Relaxed point defects in Hg2TeO5 (Pna21)

Each is one defect in a periodic cell, named by the atoms that it adds and removes. Nearby atoms may have rearranged, and its site needn't be the most stable one. Unless it was free, the lattice is the bulk crystal's, which may come from another functional.

Te in place of one O atom (Hg16O39Te9, charge +4), loosely relaxed in r2SCAN:
64
Lattice="7.3801 -5.9144 0 7.3801 5.9144 0 0 0 10.0066" pbc="T T T"
Hg 7.391 1.284 0.244
Hg 11.129 1.511 0.23
O 5.234 0.262 1.074
O 8.987 2.649 1.086
O 12.736 0.247 1.151
O 6.453 -2.148 1.256
Te 4.605 -1.411 1.708
O 2.782 -0.797 1.661
O 6.527 3.599 1.684
Te 8.35 4.314 1.69
Te 12.159 -1.416 1.821
Te 8.735 -1.597 1.919
O 7.916 0.119 2.128
O 10.396 -0.594 2.16
O 0.443 0.206 2.174
O 3.996 2.769 2.232
O 4.139 -3.197 2.276
Hg 5.466 -4.302 3.468
O 4.957 -0.896 3.495
Hg 1.659 1.151 3.532
Hg 9.089 1.367 3.46
Hg 5.288 1.635 3.466
O 8.572 3.8 3.52
O 8.407 -2.245 3.634
O 12.537 -1.015 3.647
Hg 3.164 -1.544 4.552
O 6.793 -5.087 4.909
O 6.764 1.166 4.868
O 2.981 1.929 4.879
O 10.456 2.089 4.927
Hg 7.183 4.481 5.061
Hg 11.201 -1.7 5.188
Hg 7.552 -1.15 5.208
O 5.902 -2.819 5.894
O 9.644 -0.257 6.052
O 2.176 -0.35 6.181
O 5.921 3.34 6.373
Te 6.444 -4.435 6.682
O 12.018 0.714 6.734
O 4.634 0.883 6.692
Te 2.678 1.423 6.719
Te 10.183 1.416 6.713
O 8.258 -3.724 6.766
Te 6.54 1.596 6.754
O 8.388 2.244 6.752
Hg 4.749 -1.228 6.852
O 7.02 -0.216 7.128
O 10.722 -2.776 7.182
O 14.418 -0.13 7.468
O 10.765 3.059 7.495
Hg 9.57 -1.336 8.354
Hg 9.234 4.181 8.392
Hg 13 -1.252 8.541
O 2.615 0.796 8.523
O 6.024 -3.759 8.57
O 9.877 0.801 8.555
O 6.271 1.996 8.611
Te 6.378 -2.009 9.285
O 8.209 -2.686 9.479
Hg 7.997 -4.775 9.893
O 4.409 -2.052 9.864
Hg 4.028 1.706 9.91
O 7.97 4.893 9.881
O 11.633 -1.924 9.976

Te in place of one O atom (Hg16O39Te9, charge +6), loosely relaxed in r2SCAN:
64
Lattice="7.3801 -5.9144 0 7.3801 5.9144 0 0 0 10.0066" pbc="T T T"
Hg 7.298 1.202 0.181
Hg 3.449 1.487 0.211
Hg 7.106 -4.604 0.29
Hg 10.855 1.746 0.382
O 12.517 0.197 0.795
O 8.839 -3.381 0.918
O 5.148 0.315 1.085
O 8.865 2.644 1.053
Te 8.375 -1.637 1.502
O 10.205 -0.87 1.464
O 6.448 -2.218 1.638
O 6.5 3.684 1.648
Te 12.089 -1.475 1.655
Te 4.655 -1.394 1.712
Te 8.362 4.351 1.706
O 2.783 -0.76 1.835
O 7.772 0.117 2.124
O 4.035 -3.125 2.337
O 0.278 0.126 2.332
O 4.046 2.759 2.269
O 8.628 -2.148 3.362
O 12.247 -0.772 3.425
Hg 9.017 1.22 3.352
Hg 1.644 1.293 3.392
Hg 5.4 1.642 3.379
Hg 12.694 1.648 3.477
O 8.512 3.72 3.528
O 4.871 -0.893 3.58
Hg 6.864 -1.427 4.393
Hg 3.121 -1.654 4.726
Hg 10.733 -1.662 4.695
O 6.774 0.886 4.777
O 10.397 1.823 4.799
O 3.106 1.966 4.75
Hg 6.981 4.507 4.873
O 6.59 -4.959 4.959
O 1.999 -0.171 5.951
O 5.726 3.141 6.096
O 9.374 -0.392 6.15
O 7.618 -3.041 6.269
Te 2.931 1.325 6.549
O 4.669 0.604 6.58
Te 6.451 1.473 6.563
Te 10.053 1.497 6.63
O 8.257 2.193 6.598
O 11.868 0.699 6.743
Te 6.313 -4.556 6.8
O 10.273 -2.694 6.984
O 6.87 -0.483 7.08
O 10.697 3.235 7.056
O 7.099 5.684 7.265
Te 8.509 -1.693 7.45
O 2.447 0.941 8.318
O 6.157 -3.678 8.421
Hg 2.088 -1.513 8.355
O 9.758 0.926 8.434
O 6.223 1.836 8.412
Hg 5.461 -1.213 8.494
Hg 6.345 4.087 8.516
Hg 10.912 -0.756 8.867
O 8.047 -1.047 9.725
O 11.917 -2.267 9.834
O 4.217 -1.984 9.923
O 8.139 5.022 9.897

Te in place of one O atom (Hg16O39Te9, charge +3, atomic moments summing to 0.8 μB), loosely relaxed in r2SCAN:
64
Lattice="7.3801 -5.9144 0 7.3801 5.9144 0 0 0 10.0066" pbc="T T T"
O 4.104 -2.169 0.038
Hg 11.044 1.599 0.125
Hg 7.258 -4.662 0.321
Hg 7.208 1.461 0.251
Hg 3.397 1.638 0.432
O 8.899 -3.007 0.515
O 5.096 0.254 0.95
O 12.611 0.283 1.043
O 8.93 2.643 1.099
O 6.49 -2.082 1.249
Te 8.372 -1.478 1.607
Te 4.65 -1.464 1.702
Te 12.081 -1.393 1.74
O 6.503 3.69 1.665
Te 8.39 4.352 1.711
O 10.221 -0.702 1.791
O 2.8 -0.744 1.862
O 7.765 0.298 2.173
O 0.37 0.196 2.282
O 4.009 2.808 2.343
O 4.142 -3.196 2.402
O 8.373 -2.3 3.282
Hg 9.223 1.421 3.339
Hg 5.365 1.641 3.406
Hg 5.435 -4.287 3.545
O 5.091 -0.874 3.474
O 12.398 -0.841 3.538
Hg 1.699 1.196 3.506
O 8.621 3.805 3.518
O 6.886 1.176 4.743
Hg 7.483 -1.09 4.762
O 2.962 2.07 4.846
O 6.815 -4.983 4.933
Hg 3.582 -1.608 4.916
O 10.515 2.064 4.911
Hg 7.297 4.479 5.021
Hg 11.169 -1.665 5.126
O 9.643 -0.262 5.944
O 2.214 -0.306 6.016
O 5.888 3.302 6.193
O 6.191 -2.651 6.36
O 4.703 0.765 6.372
Te 2.803 1.389 6.638
Te 6.496 1.564 6.596
O 12.07 0.738 6.724
Te 10.167 1.38 6.691
O 8.336 2.19 6.741
Te 6.53 -4.576 6.762
O 7.149 -0.265 6.832
O 8.357 -3.91 6.862
O 10.774 -2.817 7.207
O 7.059 5.542 7.34
O 10.712 3.081 7.352
Te 6.766 -1.819 8.061
O 2.785 0.707 8.443
O 6.144 1.798 8.45
Hg 9.18 4.082 8.392
Hg 9.605 -1.536 8.525
Hg 4.556 -0.54 8.519
O 9.878 0.685 8.489
Hg 5.654 4.462 8.47
O 6.258 -3.83 8.55
O 11.703 -2.051 9.935
O 8.091 4.976 9.918

Te in place of one O atom (Hg16O39Te9, charge +5, atomic moments summing to 0.8 μB), loosely relaxed in r2SCAN:
64
Lattice="7.3801 -5.9144 0 7.3801 5.9144 0 0 0 10.0066" pbc="T T T"
Hg 7.176 -4.636 0.181
Hg 7.304 1.205 0.172
Hg 3.461 1.512 0.216
Hg 10.84 1.702 0.403
O 12.52 0.2 0.811
O 8.851 -3.352 0.929
O 5.143 0.287 1.076
O 8.865 2.625 1.071
Te 8.356 -1.62 1.528
O 10.198 -0.861 1.465
Te 12.081 -1.476 1.647
O 6.433 -2.232 1.694
Te 4.645 -1.414 1.722
O 6.498 3.682 1.654
Te 8.355 4.34 1.702
O 2.777 -0.774 1.831
O 0.286 0.15 2.24
O 7.756 0.13 2.181
O 4.06 2.743 2.269
O 4.017 -3.137 2.359
Hg 8.999 -4.597 3.362
Hg 5.374 -4.278 3.417
O 8.632 -2.143 3.367
O 12.228 -0.788 3.421
Hg 9.026 1.197 3.394
Hg 5.422 1.634 3.384
O 8.49 3.741 3.531
O 4.849 -0.894 3.585
Hg 6.793 -1.496 4.445
Hg 3.104 -1.689 4.733
Hg 10.71 -1.718 4.659
O 6.756 0.838 4.796
O 10.414 1.805 4.825
O 3.09 1.91 4.762
O 6.679 -4.967 4.859
Hg 6.973 4.595 4.901
O 2.026 -0.233 6.017
O 5.731 3.124 6.027
O 7.74 -2.845 6.119
O 9.337 -0.404 6.102
O 4.668 0.612 6.631
Te 2.922 1.307 6.574
Te 6.446 1.479 6.567
O 8.254 2.204 6.559
Te 6.16 -4.435 6.734
Te 10.025 1.461 6.652
O 11.76 0.559 6.836
O 10.333 -2.711 6.999
O 10.728 3.173 7.091
O 6.905 -0.408 7.166
O 14.387 -0.095 7.227
Te 8.545 -1.685 7.384
O 2.443 0.928 8.347
O 6.311 -3.607 8.441
Hg 2.125 -1.553 8.366
O 9.662 0.898 8.447
O 6.245 1.941 8.404
Hg 6.346 4.161 8.415
Hg 5.534 -1.218 8.57
Hg 10.923 -0.764 8.846
O 7.973 -1.009 9.794
O 4.554 3.649 9.841
O 4.226 -2.025 9.936
O 8.149 4.972 9.874

Te in place of one Hg atom (Hg15O40Te9, charge +4), loosely relaxed in r2SCAN:
64
Lattice="7.3801 -5.9144 0 7.3801 5.9144 0 0 0 10.0066" pbc="T T T"
Hg 7.357 1.256 0.022
Hg 3.752 1.568 0.064
Hg 10.818 1.703 0.089
O 8.778 3.168 0.391
Te 7.073 -4.5 0.573
O 8.716 -3.461 0.882
O 12.76 0.564 0.897
O 5.273 0.136 1.13
O 6.463 3.839 1.448
O 6.44 -2.584 1.49
Te 8.3 -1.576 1.61
Te 12.008 -1.484 1.609
O 10.134 -0.87 1.617
Te 8.29 4.527 1.586
Te 4.523 -1.511 1.653
O 2.728 -0.65 1.724
O 7.785 0.236 2.095
O 4.12 2.642 2.069
O 11.25 2.641 2.131
O 7.604 -5.467 2.323
O 12.243 -0.801 3.334
Hg 5.403 1.484 3.332
O 8.46 3.762 3.287
O 8.45 -2.152 3.39
O 4.995 -1.141 3.461
Hg 9.025 1.21 3.509
Hg 9.031 -4.553 3.573
Hg 12.546 1.653 3.576
O 6.769 0.888 4.791
O 3.112 2.047 4.841
O 6.658 -4.933 4.921
O 10.446 1.93 4.863
Hg 11.164 -1.633 5.091
Hg 7.47 4.587 5.058
Hg 3.79 -1.657 5.193
Hg 7.42 -1.398 5.193
O 2.207 -0.268 5.982
O 5.907 3.236 5.965
O 9.651 -0.329 6.089
O 5.964 -2.694 6.402
O 4.673 0.724 6.565
Te 6.475 1.529 6.616
O 8.323 2.176 6.591
O 8.375 -3.763 6.693
Te 2.839 1.399 6.665
Te 10.141 1.404 6.725
Te 6.534 -4.439 6.775
O 12.062 0.783 6.915
O 7.044 -0.225 7.222
O 10.677 3.172 7.23
O 10.786 -2.779 7.257
O 7.12 5.634 7.253
Hg 5.643 4.46 8.236
Hg 9.367 -1.642 8.333
Hg 1.901 -1.44 8.325
Hg 5.623 -1.267 8.406
O 2.678 0.742 8.448
O 6.208 2.116 8.427
O 9.793 0.804 8.508
O 6.584 -3.875 8.868
O 4.253 -1.989 9.814
O 11.663 -1.849 9.794
O 7.969 -1.068 9.822
O 0.564 -0.234 9.999

Te in place of one Hg atom (Hg15O40Te9, charge +2), loosely relaxed in r2SCAN:
64
Lattice="7.3801 -5.9144 0 7.3801 5.9144 0 0 0 10.0066" pbc="T T T"
Hg 7.385 1.28 0.049
Hg 3.733 1.566 0.048
Hg 10.902 1.722 0.124
Te 7.057 -4.572 0.496
O 8.86 3.102 0.46
O 12.619 0.247 0.902
O 8.776 -3.347 0.982
O 5.253 0.283 1.118
O 6.523 3.782 1.503
Te 8.36 -1.536 1.645
Te 12.047 -1.482 1.594
O 10.193 -0.832 1.575
Te 8.355 4.467 1.627
O 6.489 -2.182 1.717
Te 4.651 -1.405 1.699
O 2.782 -0.675 1.687
O 7.872 0.3 2.113
O 4.025 -3.207 2.167
O 4.114 2.684 2.161
O 7.711 -5.632 2.343
O 8.558 3.721 3.341
O 12.306 -0.871 3.379
Hg 5.428 1.601 3.392
O 8.623 -2.04 3.454
O 4.903 -0.949 3.526
Hg 9.078 1.237 3.534
Hg 1.717 1.337 3.51
Hg 12.617 1.657 3.537
O 6.787 0.891 4.808
O 3.12 2.062 4.825
O 6.652 -4.99 4.879
O 10.461 1.973 4.913
Hg 11.001 -1.556 4.99
Hg 7.296 4.531 4.951
Hg 7.271 -1.458 5.066
Hg 3.666 -1.656 5.155
O 2.156 -0.235 5.948
O 5.849 3.174 5.984
O 9.578 -0.282 6.094
O 5.884 -2.734 6.271
O 8.333 -3.769 6.595
O 4.631 0.72 6.602
Te 2.801 1.421 6.634
Te 6.46 1.497 6.636
Te 6.501 -4.462 6.736
O 8.303 2.172 6.655
Te 10.13 1.409 6.766
O 12.02 0.77 6.859
O 10.719 -2.737 7.203
O 7.006 -0.275 7.186
O 7.043 5.556 7.165
O 10.65 3.179 7.305
Hg 5.583 4.453 8.243
Hg 1.823 -1.415 8.267
Hg 9.34 -1.666 8.361
Hg 5.636 -1.28 8.405
O 2.559 0.803 8.42
O 6.193 2.06 8.441
O 9.829 0.802 8.546
O 6.526 -4.032 8.654
O 11.704 -2.07 9.802
O 8.007 -1.016 9.839
O 4.381 -1.995 9.882
O 0.581 -0.314 9.976
